Relaxed structures: I4/mmm Tb2O2Te(101) on Fm-3m CaF2(111)

2 cells of Tb2O2Te(101) on 4 of CaF2(111), with [010] along [10-1]; the film is strained by +1.9% and −2.0% in the plane and +0.4% along its normal. The learned potential PET-MAD placed the film on the substrate, for up to three pairs of terminations. DFT then relaxed up to 6 Å on each side of the interface, with the rest of the substrate held and the rest of the film rigid, and the same atoms of each slab alone.

The interface (24 Ca, 48 F, 24 O, 24 Tb and 12 Te atoms), relaxed in r2SCAN+rVV10:
132
Lattice="3.8374 0 0 0 13.293 0 0 0 53.76" pbc="T T F"
F 0.004 0.002 6.663
F 1.923 3.325 6.663
F 0.004 6.649 6.663
F 1.923 9.972 6.663
Ca 1.921 1.106 7.472
Ca 0.002 4.429 7.472
Ca 1.921 7.753 7.472
Ca 0.002 11.076 7.472
F 0.004 2.216 8.263
F 1.923 5.539 8.263
F 0.004 8.862 8.263
F 1.923 12.185 8.263
F 1.919 1.107 9.805
F 0 4.431 9.805
F 1.919 7.754 9.805
F 0 11.077 9.805
Ca 3.834 2.215 10.589
Ca 1.915 5.538 10.589
Ca 3.834 8.861 10.589
Ca 1.915 12.185 10.589
F 1.919 3.322 11.377
F 0 6.645 11.377
F 1.919 9.968 11.377
F 0 13.291 11.377
F 0 2.216 12.949
F 1.919 5.539 12.949
F 0 8.862 12.949
F 1.919 12.185 12.949
Ca 0 0 13.732
Ca 1.919 3.323 13.732
Ca 0 6.647 13.732
Ca 1.919 9.97 13.732
F 1.919 1.108 14.515
F 0 4.431 14.515
F 1.919 7.754 14.515
F 0 11.077 14.515
F 0 0 16.082
F 1.919 3.323 16.082
F 0 6.647 16.082
F 1.919 9.97 16.082
Ca 1.919 1.108 16.865
Ca 0 4.431 16.865
Ca 1.919 7.754 16.865
Ca 0 11.077 16.865
F 0 2.216 17.648
F 1.919 5.539 17.648
F 0 8.862 17.648
F 1.919 12.185 17.648
F 1.925 1.088 19.203
F 0.031 4.445 19.215
F 1.915 7.737 19.204
F 3.808 11.089 19.216
Ca 0.038 2.215 19.974
Ca 1.951 5.534 20.006
Ca 3.802 8.863 19.981
Ca 1.889 12.175 20.008
F 1.983 3.297 20.748
F 3.796 0.02 20.808
F 0.045 6.668 20.811
F 1.856 9.942 20.757
F 0.133 2.286 22.306
F 2.027 5.453 22.321
F 3.707 8.932 22.317
F 1.819 12.101 22.325
Ca 0.035 0.05 23.114
Ca 2.111 3.263 23.09
Ca 3.805 6.694 23.12
Ca 1.728 9.909 23.111
F 1.983 1.088 23.712
F 1.857 7.727 23.716
F 0.282 4.479 23.956
F 3.566 11.133 23.952
O 1.152 9.93 26.133
O 2.729 3.275 26.152
Tb 0.811 4.342 26.206
Tb 3.069 10.998 26.203
Te 1.024 0.01 27.157
Te 2.858 6.655 27.151
O 0.877 3.542 28.197
O 3.004 10.186 28.19
Tb 2.794 2.466 28.357
Tb 1.087 9.112 28.351
Tb 0.933 5.195 29.722
Tb 2.95 11.838 29.721
O 2.849 4.071 30.02
O 1.033 10.713 30.017
Te 0.972 1.049 30.934
Te 2.91 7.697 30.931
O 0.982 4.676 31.883
O 2.901 11.323 31.883
Tb 2.901 3.624 32.239
Tb 0.983 10.271 32.239
Tb 0.983 6.301 33.42
Tb 2.901 12.948 33.42
O 2.901 5.25 33.774
O 0.983 11.896 33.774
Te 0.984 2.241 34.706
Te 2.903 8.888 34.706
O 0.982 5.876 35.635
O 2.901 12.522 35.635
Tb 2.901 4.824 35.99
Tb 0.983 11.47 35.99
Tb 2.901 0.854 37.171
Tb 0.983 7.501 37.171
O 2.901 6.449 37.526
O 0.983 13.096 37.526
Te 0.984 3.441 38.457
Te 2.903 10.087 38.457
O 2.901 0.429 39.386
O 0.982 7.076 39.386
Tb 2.901 6.024 39.742
Tb 0.983 12.67 39.742
Tb 2.901 2.054 40.922
Tb 0.983 8.701 40.922
O 0.983 1.003 41.277
O 2.901 7.649 41.277
Te 0.984 4.641 42.208
Te 2.903 11.287 42.208
O 2.902 1.625 43.123
O 0.983 8.272 43.123
Tb 0.983 0.507 43.419
Tb 2.901 7.154 43.419
Tb 2.902 3.242 44.729
Tb 0.983 9.889 44.729
O 0.984 2.172 44.937
O 2.902 8.819 44.937
Te 0.983 5.737 45.917
Te 2.902 12.384 45.917
Tb 0.984 1.442 46.905
O 2.902 2.437 46.916
Tb 2.903 8.088 46.905
O 0.984 9.084 46.916

The strained slab of I4/mmm Tb2O2Te(101) alone (24 O, 24 Tb and 12 Te atoms), relaxed in r2SCAN+rVV10:
60
Lattice="3.8374 0 0 0 13.293 0 0 0 34.56" pbc="T T F"
O 2.918 3.21 6.918
Tb 0.999 4.229 6.919
O 0.999 9.857 6.918
Tb 2.918 10.876 6.919
Te 2.918 6.562 7.905
Te 1 13.208 7.905
O 0.999 3.497 8.891
O 2.918 10.144 8.891
Tb 2.918 2.405 9.089
Tb 0.999 9.051 9.089
Tb 0.999 5.164 10.418
Tb 2.918 11.81 10.418
O 2.918 4.03 10.72
O 0.999 10.677 10.72
Te 0.997 1.025 11.646
Te 2.916 7.672 11.646
O 0.999 4.655 12.583
O 2.918 11.301 12.583
Tb 2.918 3.603 12.939
Tb 0.999 10.249 12.939
Tb 0.999 6.28 14.119
Tb 2.918 12.926 14.119
O 2.918 5.228 14.474
O 0.999 11.875 14.474
Te 1.001 2.22 15.405
Te 2.919 8.866 15.405
O 0.999 5.855 16.334
O 2.918 12.501 16.334
Tb 2.918 4.803 16.69
Tb 0.999 11.449 16.69
Tb 2.918 0.833 17.87
Tb 0.999 7.48 17.87
O 2.918 6.428 18.225
O 0.999 13.075 18.225
Te 1.001 3.42 19.157
Te 2.919 10.066 19.157
O 2.918 0.408 20.085
O 0.999 7.054 20.085
Tb 2.918 6.003 20.441
Tb 0.999 12.649 20.441
Tb 2.918 2.033 21.622
Tb 0.999 8.679 21.622
O 0.999 0.981 21.976
O 2.918 7.628 21.976
Te 1.001 4.62 22.908
Te 2.919 11.266 22.908
O 2.918 1.604 23.822
O 1 8.251 23.822
Tb 0.999 0.486 24.118
Tb 2.918 7.132 24.118
Tb 2.919 3.221 25.428
Tb 1 9.868 25.428
O 1 2.151 25.636
O 2.919 8.798 25.636
Te 1 5.716 26.617
Te 2.919 12.363 26.617
Tb 1.001 1.421 27.605
O 2.919 2.416 27.615
Tb 2.919 8.067 27.605
O 1 9.062 27.615
